Relaxed structures: F-43m ZnS(110) on Fddd Sc2Se3(001)

2 cells of ZnS(110) on 1 of Sc2Se3(001), with [1-12] along [110]; the film is strained by +1.2% and +0.9% in the plane and −0.6% along its normal. The learned potential PET-MAD placed the film on the substrate, for up to three pairs of terminations. DFT then relaxed up to 6 Å on each side of the interface, with the rest of the substrate held and the rest of the film rigid, and the same atoms of each slab alone.

The interface (20 S, 16 Sc, 24 Se and 20 Zn atoms), relaxed in r2SCAN+rVV10:
80
Lattice="6.6451 0 0 2.197 6.2713 0 0 0 53.76" pbc="T T F"
Se 2.344 1.654 6.829
Se 6.494 4.615 6.826
Sc 4.418 3.141 7.2
Sc 3.322 0.005 8.695
Sc 7.741 3.138 8.685
Se 5.552 1.521 8.834
Se 3.286 4.755 8.837
Se 2.226 1.606 10.645
Se 6.619 4.666 10.644
Sc 4.42 3.136 10.737
Se 5.53 1.603 12.616
Sc 1.099 3.136 12.593
Se 3.312 4.668 12.616
Sc 0 0 14.476
Se 2.2 1.583 14.503
Sc 4.421 3.136 14.53
Se 6.643 4.688 14.503
Se 5.566 1.554 16.39
Sc 1.099 3.136 16.413
Se 3.276 4.718 16.39
Sc 0 0 18.344
Se 2.178 1.582 18.367
Se 6.664 4.689 18.367
Sc 3.322 0 20.227
Se 5.544 1.552 20.254
Sc 1.099 3.136 20.281
Se 3.298 4.719 20.254
Se 2.213 1.532 22.14
Se 6.629 4.739 22.14
Sc 0 0 22.164
Sc 3.332 0.005 24.073
Se 5.533 1.538 24.102
Se 3.323 4.729 24.097
Se 2.239 1.564 25.979
Sc 4.43 3.158 25.973
Se 6.621 4.713 25.98
Sc 2.222 6.268 25.996
Sc 3.332 0.004 27.849
Se 5.477 1.54 27.826
Se 3.305 4.684 27.856
S 2.082 1.342 29.826
S 6.389 4.654 29.826
Zn 6.586 2.312 29.857
Zn 4.141 5.281 30.161
S 5.388 1.462 31.716
Zn 3.152 2.125 31.722
Zn 7.477 5.403 31.723
S 2.981 4.464 31.875
S 2.003 1.394 33.636
Zn 6.447 2.213 33.648
S 6.403 4.561 33.636
Zn 4.206 5.335 33.672
S 5.309 1.405 35.531
Zn 3.104 2.198 35.531
S 3.085 4.541 35.531
Zn 7.525 5.333 35.531
S 1.986 1.405 37.418
Zn 6.427 2.198 37.418
S 6.407 4.541 37.418
Zn 4.203 5.333 37.418
S 5.309 1.405 39.304
Zn 3.104 2.198 39.304
S 3.085 4.541 39.304
Zn 7.525 5.333 39.304
S 1.986 1.405 41.191
Zn 6.427 2.198 41.191
S 6.407 4.541 41.191
Zn 4.203 5.333 41.191
S 5.323 1.413 43.094
Zn 3.112 2.201 43.051
S 3.099 4.548 43.094
Zn 7.534 5.337 43.051
S 1.989 1.403 44.949
S 6.41 4.538 44.949
Zn 6.428 2.195 45.038
Zn 4.204 5.33 45.038
Zn 3.417 2.416 46.402
Zn 7.838 5.551 46.402
S 5.379 1.45 46.953
S 3.155 4.585 46.953

The strained slab of F-43m ZnS(110) alone (20 S and 20 Zn atoms), relaxed in r2SCAN+rVV10:
40
Lattice="6.6451 0 0 2.197 6.2713 0 0 0 30.24" pbc="T T F"
S 2.063 1.458 6.527
S 6.484 4.594 6.528
Zn 6.748 2.426 7.077
Zn 4.522 5.56 7.078
Zn 3.112 2.203 8.444
Zn 7.532 5.34 8.444
S 5.319 1.412 8.536
S 3.092 4.546 8.535
S 2.007 1.421 10.389
Zn 6.443 2.212 10.432
S 6.427 4.558 10.389
Zn 4.218 5.346 10.43
S 5.312 1.412 12.291
Zn 3.108 2.205 12.291
S 3.088 4.548 12.291
Zn 7.529 5.34 12.291
S 1.989 1.412 14.178
Zn 6.43 2.205 14.178
S 6.411 4.548 14.178
Zn 4.206 5.34 14.178
S 5.312 1.412 16.064
Zn 3.108 2.205 16.064
S 3.088 4.548 16.064
Zn 7.529 5.34 16.064
S 1.989 1.412 17.951
Zn 6.43 2.205 17.951
S 6.411 4.548 17.951
Zn 4.206 5.34 17.951
Zn 3.116 2.208 19.811
Zn 7.537 5.344 19.811
S 5.326 1.419 19.854
S 3.102 4.555 19.854
S 1.992 1.41 21.709
S 6.413 4.545 21.709
Zn 6.431 2.201 21.798
Zn 4.207 5.337 21.798
Zn 3.421 2.423 23.162
Zn 7.842 5.558 23.162
S 5.383 1.457 23.713
S 3.159 4.592 23.713
